Relaxed structures: P-3m1 Ta2C(01-11) on Fm-3m CaO(100)

6 cells of Ta2C(01-11) on 9 of CaO(100), with [10-1-1] along [01-3]; the film is strained by +3.9% and −4.9% in the plane and −0.1% along its normal. The learned potential PET-MAD placed the film on the substrate, for up to three pairs of terminations. DFT then relaxed up to 6 Å on each side of the interface, with the rest of the substrate held and the rest of the film rigid, and the same atoms of each slab alone.

The interface (30 C, 72 Ca, 72 O and 60 Ta atoms), relaxed in r2SCAN+rVV10:
234
Lattice="3.3892 6.7783 0 -13.5567 3.3892 0 0 0 43.2" pbc="T T F"
Ca -5.083 1.692 6.983
Ca -1.694 1.692 6.983
O -10.168 3.386 7.014
O -6.779 3.386 7.014
O -3.39 3.386 7.014
O -0.001 3.386 7.014
Ca -11.861 5.081 6.983
Ca -8.472 5.081 6.983
Ca -5.083 5.081 6.983
Ca -1.694 5.081 6.983
Ca 1.696 5.081 6.983
O -10.168 6.775 7.014
O -6.779 6.775 7.014
O -3.39 6.775 7.014
O -0.001 6.775 7.014
O 3.389 6.775 7.014
Ca -8.472 8.47 6.983
Ca -5.083 8.47 6.983
Ca -10.167 3.388 9.349
Ca -6.778 3.388 9.349
Ca -3.388 3.388 9.349
Ca 0.001 3.388 9.349
Ca -10.167 6.777 9.349
Ca -6.778 6.777 9.349
Ca -3.388 6.777 9.349
Ca 0.001 6.777 9.349
Ca 3.39 6.777 9.349
O -5.085 1.694 9.359
O -1.695 1.694 9.359
O -11.863 5.084 9.359
O -8.474 5.084 9.359
O -5.085 5.084 9.359
O -1.695 5.084 9.359
O 1.694 5.084 9.359
O -8.474 8.473 9.359
O -5.085 8.473 9.359
O 0 0 11.741
Ca -5.084 1.695 11.741
Ca -1.695 1.695 11.741
O -10.167 3.389 11.741
O -6.778 3.389 11.741
O -3.389 3.389 11.741
O 0 3.389 11.741
Ca -11.862 5.084 11.741
Ca -8.473 5.084 11.741
Ca -5.084 5.084 11.741
Ca -1.695 5.084 11.741
Ca 1.695 5.084 11.741
O -10.167 6.778 11.741
O -6.778 6.778 11.741
O -3.389 6.778 11.741
O 0 6.778 11.741
Ca -8.473 8.473 11.741
Ca -5.084 8.473 11.741
Ca 0 0 14.137
O -5.084 1.695 14.137
O -1.695 1.695 14.137
Ca -10.167 3.389 14.137
Ca -6.778 3.389 14.137
Ca -3.389 3.389 14.137
Ca 0 3.389 14.137
O -11.862 5.084 14.137
O -8.473 5.084 14.137
O -5.084 5.084 14.137
O -1.695 5.084 14.137
O 1.695 5.084 14.137
Ca -10.167 6.778 14.137
Ca -6.778 6.778 14.137
Ca -3.389 6.778 14.137
Ca 0 6.778 14.137
O -8.473 8.473 14.137
O -5.084 8.473 14.137
O 0 0 16.534
Ca -5.084 1.695 16.534
Ca -1.695 1.695 16.534
O -10.167 3.389 16.534
O -6.778 3.389 16.534
O -3.389 3.389 16.534
O 0 3.389 16.534
Ca -11.862 5.084 16.534
Ca -8.473 5.084 16.534
Ca -5.084 5.084 16.534
Ca -1.695 5.084 16.534
Ca 1.695 5.084 16.534
O -10.167 6.778 16.534
O -6.778 6.778 16.534
O -3.389 6.778 16.534
O 0 6.778 16.534
Ca -8.473 8.473 16.534
Ca -5.084 8.473 16.534
Ca 0 0 18.93
O -5.084 1.695 18.93
O -1.695 1.695 18.93
Ca -10.167 3.389 18.93
Ca -6.778 3.389 18.93
Ca -3.389 3.389 18.93
Ca 0 3.389 18.93
O -11.862 5.084 18.93
O -8.473 5.084 18.93
O -5.084 5.084 18.93
O -1.695 5.084 18.93
O 1.695 5.084 18.93
Ca -10.167 6.778 18.93
Ca -6.778 6.778 18.93
Ca -3.389 6.778 18.93
Ca 0 6.778 18.93
O -8.473 8.473 18.93
O -5.084 8.473 18.93
Ca -1.711 1.643 21.339
Ca -5.084 1.717 21.312
O -10.194 3.429 21.299
O -3.413 3.407 21.339
O -6.736 3.452 21.312
Ca -11.86 5.067 21.279
Ca -8.457 5.103 21.302
Ca -5.082 5.109 21.279
Ca -1.724 5.071 21.33
Ca 1.686 5.062 21.324
O 0.015 6.713 21.342
O -10.238 6.772 21.348
O -6.756 6.795 21.292
O -3.416 6.765 21.331
O 3.375 6.776 21.343
Ca -8.504 8.502 21.298
Ca -5.059 8.496 21.293
O 0.05 3.347 21.378
O -5.07 1.751 23.527
O -8.426 5.15 23.532
O -8.567 8.548 23.52
O -5.064 8.555 23.528
O -1.683 1.558 23.596
O -1.741 4.987 23.573
Ca -10.038 3.357 23.678
Ca -6.89 6.948 23.676
Ca -3.312 3.273 23.83
Ca -0.177 3.306 23.772
Ca -6.794 3.451 23.811
Ca -0.158 6.742 23.793
Ca -10.013 6.768 23.827
Ca -3.376 6.926 23.779
Ca -10.195 10.096 23.974
O 1.604 4.765 24.212
O -11.553 4.964 24.342
O -5.212 5.475 24.283
Ta 1.494 4.487 26.249
Ta -11.11 4.873 26.3
Ta -5.311 5.841 26.257
C -10.171 6.882 26.548
C -9.132 3.991 26.616
C 2.307 6.41 26.627
C -4.54 7.923 26.627
C -2.297 2.401 26.676
C -3.363 5.172 26.67
Ta -6.492 8.745 26.758
Ta -4.266 3.161 26.875
Ta -1.44 4.385 26.941
Ta -8.262 5.98 26.925
Ta 0.317 7.172 26.876
Ta -0.344 1.584 27.016
Ta -7.179 3.177 27.015
Ta -2.603 7.186 27.025
Ta -9.344 8.867 26.988
Ta -10.392 6.752 28.875
Ta -2.429 2.278 29.024
Ta -9.274 3.946 28.955
Ta -3.589 5.089 28.96
Ta 2.07 6.191 28.966
Ta -4.75 7.859 28.97
C -0.465 1.457 29.14
C -7.298 3.119 29.133
C -1.597 4.316 29.104
C -8.409 5.962 29.083
C -2.759 7.1 29.134
C -9.529 8.774 29.114
Ta -6.408 5.155 29.238
Ta -5.291 2.335 29.299
Ta 0.386 3.507 29.267
Ta -12.051 4.046 29.267
Ta -0.765 6.313 29.315
Ta -7.564 7.97 29.282
Ta -0.661 1.367 31.307
Ta -7.44 3.062 31.307
Ta -1.791 4.192 31.307
Ta -8.569 5.886 31.307
Ta -2.921 7.016 31.307
Ta -9.699 8.711 31.307
C -5.472 2.259 31.468
C 0.177 3.388 31.468
C -12.25 3.953 31.468
C -6.601 5.083 31.468
C -0.953 6.213 31.468
C -7.731 7.907 31.468
Ta -3.502 1.459 31.629
Ta -10.281 3.153 31.629
Ta -4.632 4.283 31.629
Ta 1.016 5.413 31.629
Ta -11.411 5.978 31.629
Ta -5.762 7.108 31.629
Ta -5.671 2.197 33.681
Ta -0.022 3.327 33.681
Ta -12.449 3.892 33.681
Ta -6.8 5.022 33.681
Ta -1.152 6.151 33.681
Ta -7.93 7.846 33.681
C -3.692 1.377 33.834
C -10.47 3.071 33.834
C -4.822 4.201 33.834
C 0.827 5.331 33.834
C -11.6 5.895 33.834
C -5.951 7.025 33.834
Ta -1.719 0.56 33.914
Ta -8.498 2.255 33.914
Ta -2.849 3.384 33.914
Ta -9.627 5.079 33.914
Ta -3.979 6.209 33.914
Ta -10.757 7.903 33.914
Ta -3.765 1.327 35.962
Ta -10.543 3.021 35.962
Ta -4.895 4.151 35.962
Ta 0.754 5.281 35.962
Ta -11.673 5.846 35.962
Ta -6.024 6.975 35.962
Ta -1.047 2.433 36.182
Ta -7.825 4.127 36.182
Ta -2.176 5.257 36.182
Ta -8.955 6.952 36.182
Ta -3.306 8.081 36.182
Ta -10.084 9.776 36.182
C -1.834 0.464 36.26
C -8.612 2.159 36.26
C -2.964 3.288 36.26
C -9.742 4.983 36.26
C -4.093 6.113 36.26
C -10.872 7.807 36.26

The strained slab of P-3m1 Ta2C(01-11) alone (30 C and 60 Ta atoms), relaxed in r2SCAN+rVV10:
90
Lattice="3.3892 6.7783 0 -13.5567 3.3892 0 0 0 23.04" pbc="T T F"
C -2.369 2.372 6.689
C -9.147 4.066 6.689
C -3.499 5.196 6.689
C 2.15 6.326 6.689
C -10.277 6.89 6.689
C -4.628 8.02 6.689
Ta -4.31 3.198 6.775
Ta 1.338 4.328 6.775
Ta -11.089 4.893 6.775
Ta -5.44 6.022 6.775
Ta 0.208 7.152 6.775
Ta -6.57 8.847 6.775
Ta -0.44 1.53 7
Ta -7.218 3.225 7
Ta -1.569 4.355 7
Ta -8.348 6.049 7
Ta -2.699 7.179 7
Ta -9.478 8.874 7
Ta -2.516 2.274 9.031
Ta -9.294 3.968 9.031
Ta -3.646 5.098 9.031
Ta 2.003 6.228 9.031
Ta -10.424 6.793 9.031
Ta -4.775 7.922 9.031
C -0.544 1.472 9.162
C -7.323 3.166 9.162
C -1.674 4.296 9.162
C -8.452 5.99 9.162
C -2.804 7.12 9.162
C -9.582 8.815 9.162
Ta -5.341 2.358 9.32
Ta 0.307 3.488 9.32
Ta -12.12 4.052 9.32
Ta -6.471 5.182 9.32
Ta -0.823 6.312 9.32
Ta -7.601 8.007 9.319
Ta -0.71 1.39 11.361
Ta -7.488 3.084 11.361
Ta -1.84 4.214 11.361
Ta -8.618 5.909 11.361
Ta -2.97 7.038 11.361
Ta -9.748 8.733 11.361
C -5.521 2.281 11.523
C 0.128 3.41 11.523
C -12.299 3.975 11.523
C -6.65 5.105 11.523
C -1.002 6.235 11.523
C -7.78 7.929 11.523
Ta -3.551 1.481 11.684
Ta -10.33 3.176 11.684
Ta -4.681 4.306 11.684
Ta 0.968 5.435 11.684
Ta -11.459 6 11.684
Ta -5.811 7.13 11.684
Ta -5.719 2.22 13.736
Ta -0.071 3.349 13.736
Ta -12.498 3.914 13.736
Ta -6.849 5.044 13.736
Ta -1.201 6.174 13.736
Ta -7.979 7.868 13.736
C -3.741 1.399 13.888
C -10.519 3.093 13.888
C -4.87 4.223 13.888
C 0.778 5.353 13.888
C -11.649 5.918 13.888
C -6 7.047 13.888
Ta -1.768 0.582 13.968
Ta -8.546 2.277 13.968
Ta -2.898 3.407 13.968
Ta -9.676 5.101 13.968
Ta -4.028 6.231 13.968
Ta -10.806 7.926 13.968
Ta -3.814 1.349 16.017
Ta -10.592 3.043 16.017
Ta -4.944 4.173 16.017
Ta 0.705 5.303 16.017
Ta -11.722 5.868 16.017
Ta -6.073 6.997 16.017
Ta -1.095 2.455 16.237
Ta -7.874 4.15 16.237
Ta -2.225 5.279 16.237
Ta -9.004 6.974 16.237
Ta -3.355 8.104 16.237
Ta -10.133 9.798 16.237
C -1.883 0.486 16.314
C -8.661 2.181 16.314
C -3.013 3.311 16.314
C -9.791 5.005 16.314
C -4.142 6.135 16.314
C -10.921 7.829 16.314
